Relaxed structures: P63mc CdSe(10-10) on P42/nmc ZrO2(101)

3 cells of CdSe(10-10) on 4 of ZrO2(101), with [0001] along [010]; the film is strained by +2.0% and −2.6% in the plane and +0.5% along its normal. The learned potential PET-MAD placed the film on the substrate, for up to three pairs of terminations. DFT then relaxed up to 6 Å on each side of the interface, with the rest of the substrate held and the rest of the film rigid, and the same atoms of each slab alone.

The interface (36 Cd, 112 O, 36 Se and 56 Zr atoms), relaxed in r2SCAN+rVV10:
240
Lattice="7.1917 0 0 0 12.6463 0 0 0 56" pbc="T T F"
O 1.778 5.756 7.109
O 5.374 5.756 7.109
O 1.778 12.079 7.109
O 5.374 12.079 7.109
O 0.002 2.259 7.325
O 3.598 2.259 7.325
O 0.002 8.582 7.325
O 3.598 8.582 7.325
Zr 1.793 1.315 7.939
Zr 5.389 1.315 7.939
Zr 1.793 7.638 7.939
Zr 5.389 7.638 7.939
Zr 0.019 4.576 8.055
Zr 3.615 4.576 8.055
Zr 0.019 10.899 8.055
Zr 3.615 10.899 8.055
O 1.805 3.701 8.627
O 5.401 3.701 8.627
O 1.805 10.024 8.627
O 5.401 10.024 8.627
O 3.587 0.112 8.886
O 7.183 0.112 8.886
O 3.587 6.435 8.886
O 7.183 6.435 8.886
O 1.793 1.536 10.023
O 5.389 1.536 10.023
O 1.793 7.86 10.023
O 5.389 7.86 10.023
O 0.005 4.298 10.291
O 3.601 4.298 10.291
O 0.005 10.621 10.291
O 3.601 10.621 10.291
Zr 0.002 0.289 10.938
Zr 3.598 0.289 10.938
Zr 1.799 3.415 10.883
Zr 5.395 3.415 10.883
Zr 0.002 6.612 10.938
Zr 3.598 6.612 10.938
Zr 1.799 9.738 10.883
Zr 5.395 9.738 10.883
O 1.799 5.743 11.51
O 5.395 5.743 11.51
O 1.799 12.066 11.51
O 5.395 12.066 11.51
O 3.595 2.171 11.789
O 7.191 2.171 11.789
O 3.595 8.494 11.789
O 7.191 8.494 11.789
O 1.798 3.611 12.973
O 5.394 3.611 12.973
O 1.798 9.934 12.973
O 5.394 9.934 12.973
O 0 0.022 13.268
O 3.596 0.022 13.268
O 0 6.346 13.268
O 3.596 6.346 13.268
Zr 0 2.328 13.86
Zr 3.596 2.328 13.86
Zr 1.798 5.489 13.86
Zr 5.394 5.489 13.86
Zr 0 8.651 13.86
Zr 3.596 8.651 13.86
Zr 1.798 11.812 13.86
Zr 5.394 11.812 13.86
O 1.798 1.471 14.452
O 5.394 1.471 14.452
O 1.798 7.795 14.452
O 5.394 7.795 14.452
O 0 4.206 14.746
O 3.596 4.206 14.746
O 0 10.53 14.746
O 3.596 10.53 14.746
O 1.798 5.655 15.93
O 5.394 5.655 15.93
O 1.798 11.978 15.93
O 5.394 11.978 15.93
O 0 2.067 16.225
O 3.596 2.067 16.225
O 0 8.39 16.225
O 3.596 8.39 16.225
Zr 1.798 1.211 16.817
Zr 5.394 1.211 16.817
Zr 0 4.372 16.817
Zr 3.596 4.372 16.817
Zr 1.798 7.534 16.817
Zr 5.394 7.534 16.817
Zr 0 10.696 16.817
Zr 3.596 10.696 16.817
O 1.798 3.516 17.409
O 5.394 3.516 17.409
O 1.798 9.839 17.409
O 5.394 9.839 17.409
O 0 6.251 17.704
O 3.596 6.251 17.704
O 0 12.574 17.704
O 3.596 12.574 17.704
O 1.798 1.377 18.888
O 5.394 1.377 18.888
O 1.798 7.7 18.888
O 5.394 7.7 18.888
O 0 4.112 19.183
O 3.596 4.112 19.183
O 0 10.435 19.183
O 3.596 10.435 19.183
Zr 0 0.094 19.775
Zr 3.596 0.094 19.775
Zr 1.798 3.256 19.775
Zr 5.394 3.256 19.775
Zr 0 6.417 19.775
Zr 3.596 6.417 19.775
Zr 1.798 9.579 19.775
Zr 5.394 9.579 19.775
O 1.798 5.561 20.367
O 5.394 5.561 20.367
O 1.798 11.884 20.367
O 5.394 11.884 20.367
O 0 1.973 20.662
O 3.596 1.973 20.662
O 0 8.296 20.662
O 3.596 8.296 20.662
O 5.41 3.416 21.836
O 5.354 9.734 21.823
O 1.754 3.402 21.887
O 1.875 9.729 21.855
O 0.02 6.114 22.133
O 3.622 6.2 22.137
O 3.595 12.488 22.14
O 7.151 12.534 22.101
Zr 1.757 11.641 22.59
Zr 1.847 5.324 22.671
Zr 0.035 8.46 22.725
Zr 3.513 2.184 22.751
Zr 7.108 2.166 22.765
Zr 5.405 5.295 22.811
Zr 3.681 8.481 22.755
Zr 5.41 11.616 22.785
O 1.732 1.202 23.319
O 5.474 7.583 23.333
O 5.292 1.366 23.434
O 1.817 7.595 23.352
O 7.142 10.349 23.474
O 3.638 4.071 23.578
O 7.032 3.99 23.722
O 3.79 10.383 23.666
O 1.768 11.546 24.627
O 1.776 5.383 24.692
O 5.858 11.995 24.814
O 5.281 5.571 24.898
O 3.66 8.178 24.991
O 0.05 8.383 25.043
O 3.339 2.036 25.098
O 0.022 1.818 25.259
Zr 1.747 0.757 25.509
Zr 1.868 7.269 25.586
Zr 0.024 10.545 25.593
Zr 5.176 1.178 25.658
Zr 3.468 4.333 25.693
Zr 5.546 7.483 25.724
Zr 3.514 10.443 25.685
Zr 7.081 4.282 25.798
O 5.258 3.253 26.109
O 5.362 9.758 26.104
O 3.611 12.415 26.233
O 0.062 6.271 26.423
O 1.893 9.413 26.505
O 3.304 6.161 26.61
O 1.689 3.693 26.654
O 0.759 12.1 26.778
Se 5.621 0.383 28.498
Se 5.911 8.479 28.582
Se 5.979 4.445 28.729
Cd 1.401 4.424 28.848
Cd 1.317 8.749 28.786
Cd 0.984 0.12 28.917
Cd 5.02 10.74 29.709
Se 2.303 2.208 29.901
Se 2.415 6.601 29.878
Cd 4.971 2.41 29.992
Cd 5.089 6.484 30.04
Se 2.343 10.797 29.984
Cd 1.459 6.54 32.346
Se 5.88 10.75 32.264
Cd 1.407 2.324 32.386
Se 5.944 2.312 32.425
Se 5.997 6.535 32.481
Cd 1.334 10.747 32.456
Se 2.331 0.214 33.679
Cd 4.995 0.208 33.659
Se 2.331 4.429 33.679
Cd 4.995 4.424 33.659
Se 2.331 8.645 33.679
Cd 4.995 8.639 33.659
Se 5.929 0.209 36.138
Se 5.929 4.424 36.138
Se 5.929 8.64 36.138
Cd 1.399 0.214 36.158
Cd 1.399 4.429 36.158
Cd 1.399 8.645 36.158
Se 2.331 2.321 37.445
Cd 4.995 2.316 37.426
Se 2.331 6.537 37.445
Cd 4.995 6.531 37.426
Cd 4.995 10.747 37.426
Se 2.331 10.752 37.445
Cd 1.399 2.321 39.925
Se 5.929 2.317 39.904
Cd 1.399 6.537 39.925
Se 5.929 6.532 39.904
Se 5.929 10.748 39.904
Cd 1.399 10.752 39.925
Se 2.331 0.214 41.212
Cd 4.995 0.208 41.192
Se 2.331 4.429 41.212
Cd 4.995 4.424 41.192
Se 2.331 8.645 41.212
Cd 4.995 8.639 41.192
Cd 1.399 0.214 43.691
Se 5.929 0.209 43.671
Cd 1.399 4.429 43.691
Se 5.929 4.424 43.671
Cd 1.399 8.645 43.691
Se 5.929 8.64 43.671
Cd 4.951 2.315 44.904
Cd 4.951 6.531 44.904
Cd 4.951 10.746 44.904
Se 2.292 2.321 45.007
Se 2.292 6.537 45.007
Se 2.292 10.752 45.007
Se 5.846 2.317 47.41
Se 5.846 6.532 47.41
Se 5.846 10.748 47.41
Cd 1.387 2.318 47.537
Cd 1.387 6.533 47.537
Cd 1.387 10.749 47.537
Cd 4.456 0.208 48.059
Cd 4.456 4.423 48.059
Cd 4.456 8.639 48.059
Se 2.088 0.211 48.92
Se 2.088 4.426 48.92
Se 2.088 8.642 48.92

The strained slab of P63mc CdSe(10-10) alone (36 Cd and 36 Se atoms), relaxed in r2SCAN+rVV10:
72
Lattice="7.1917 0 0 0 12.6463 0 0 0 33.6" pbc="T T F"
Se 5.663 0.226 6.554
Se 5.663 4.442 6.554
Se 5.663 8.657 6.554
Cd 0.84 0.226 7.416
Cd 0.84 4.441 7.416
Cd 0.84 8.657 7.415
Cd 4.962 2.334 7.938
Cd 4.962 6.549 7.938
Cd 4.962 10.765 7.938
Se 2.229 2.334 8.065
Se 2.229 6.55 8.065
Se 2.229 10.765 8.065
Se 5.867 2.332 10.47
Se 5.867 6.548 10.47
Se 5.867 10.763 10.47
Cd 1.334 2.335 10.569
Cd 1.334 6.55 10.569
Cd 1.334 10.766 10.569
Se 2.312 0.228 11.804
Cd 4.976 0.223 11.785
Se 2.312 4.444 11.804
Cd 4.976 4.438 11.785
Se 2.312 8.659 11.804
Cd 4.976 8.654 11.785
Cd 1.38 0.228 14.284
Se 5.91 0.224 14.263
Cd 1.38 4.444 14.284
Se 5.91 4.439 14.263
Cd 1.38 8.659 14.284
Se 5.91 8.655 14.263
Se 2.312 2.336 15.57
Cd 4.976 2.331 15.551
Cd 4.976 6.546 15.551
Se 2.312 6.552 15.57
Se 2.312 10.767 15.57
Cd 4.976 10.762 15.551
Cd 1.38 2.336 18.05
Se 5.91 2.332 18.03
Se 5.91 6.547 18.03
Cd 1.38 6.552 18.05
Cd 1.38 10.767 18.05
Se 5.91 10.762 18.03
Se 2.312 0.228 19.337
Cd 4.976 0.223 19.317
Se 2.312 4.444 19.337
Cd 4.976 4.438 19.317
Se 2.312 8.659 19.337
Cd 4.976 8.654 19.317
Cd 1.38 0.228 21.816
Se 5.91 0.224 21.796
Cd 1.38 4.444 21.816
Se 5.91 4.439 21.796
Cd 1.38 8.659 21.816
Se 5.91 8.655 21.796
Cd 4.932 2.33 23.029
Cd 4.932 6.545 23.029
Cd 4.932 10.761 23.029
Se 2.273 2.336 23.132
Se 2.273 6.552 23.132
Se 2.273 10.767 23.132
Se 5.827 2.331 25.535
Se 5.827 6.547 25.535
Se 5.827 10.762 25.535
Cd 1.368 2.333 25.662
Cd 1.368 6.548 25.662
Cd 1.368 10.764 25.662
Cd 4.437 0.223 26.184
Cd 4.437 4.438 26.184
Cd 4.437 8.654 26.184
Se 2.069 0.225 27.046
Se 2.069 4.441 27.046
Se 2.069 8.656 27.046
